Relaxed point defects in TiTaC2 (P4/mmm)

Each is one defect in a periodic cell, named by the atoms that it adds and removes. Nearby atoms may have rearranged, and its site needn't be the most stable one. Unless it was free, the lattice is the bulk crystal's, which may come from another functional.

Cl in place of one C atom (C33ClTa17Ti17), relaxed in r2SCAN:
68
Lattice="3.1152 0 8.7829 6.2303 -6.2303 -4.3915 9.3455 3.1152 0" pbc="T T T"
Ta 10.893 -4.675 -2.207
C 3.117 -3.114 -2.193
C 6.239 -3.123 -2.198
C 9.336 -3.12 -2.204
C 12.462 -3.114 -2.2
C 15.582 -3.108 -2.197
Ta 14.028 -1.559 -2.193
Ta 10.915 -1.539 -2.175
Ta 7.779 -4.671 -1.927
C 10.903 -4.665 -0.061
Ti 6.198 -3.093 0.024
Ti 12.488 -3.088 -0.029
Ti 15.549 -3.142 0.029
Ti 9.347 -3.046 -0.006
C 4.692 -1.589 0.005
C 7.791 -1.553 0.005
C 14.014 -1.56 0.008
C 10.905 -1.545 -0.004
Ti 3.284 -0.16 -0.001
Ti 6.268 0.013 -0.002
Ti 9.344 -0.013 -0.002
Ti 12.441 -0.031 0
C 7.759 1.529 -0.001
C 10.903 1.564 0.001
Ti 9.181 2.954 -0.005
C 7.788 -4.681 0.061
Ta 10.912 -4.674 1.927
Ta 7.798 -4.671 2.207
C 6.234 -3.113 2.201
C 9.354 -3.121 2.204
C 12.454 -3.123 2.197
C 15.574 -3.116 2.2
Ta 4.686 -1.574 2.21
Ta 10.901 -1.566 2.199
Ta 7.775 -1.541 2.182
Ta 14.023 -1.548 2.174
C 3.107 0.006 2.187
C 6.227 -0.002 2.19
C 9.344 0 2.194
C 12.462 0 2.198
Ta 7.783 1.548 2.217
Ta 10.905 1.566 2.193
C 7.8 -4.672 4.406
Cl 10.903 -4.673 4.391
C 14.006 -4.674 4.377
Ti 6.192 -3.128 4.394
Ti 15.576 -3.115 4.391
Ti 9.177 -2.955 4.392
Ti 12.625 -2.954 4.397
C 4.669 -1.562 4.387
C 10.903 -1.564 4.39
C 7.769 -1.526 4.387
C 14.047 -1.529 4.392
Ti 3.113 -0.069 4.398
Ti 6.262 -0.022 4.367
Ti 9.365 0.031 4.391
Ti 12.462 0.013 4.394
C 10.901 1.545 4.396
C 7.792 1.56 4.384
Ta 7.788 -1.558 6.587
Ta 10.903 -1.569 6.579
Ta 4.673 -1.546 6.595
C 3.124 0.005 6.596
C 6.222 0.008 6.589
C 9.343 -0.001 6.584
C 12.461 0 6.587
Ta 10.891 1.539 6.566
Ta 7.778 1.559 6.585
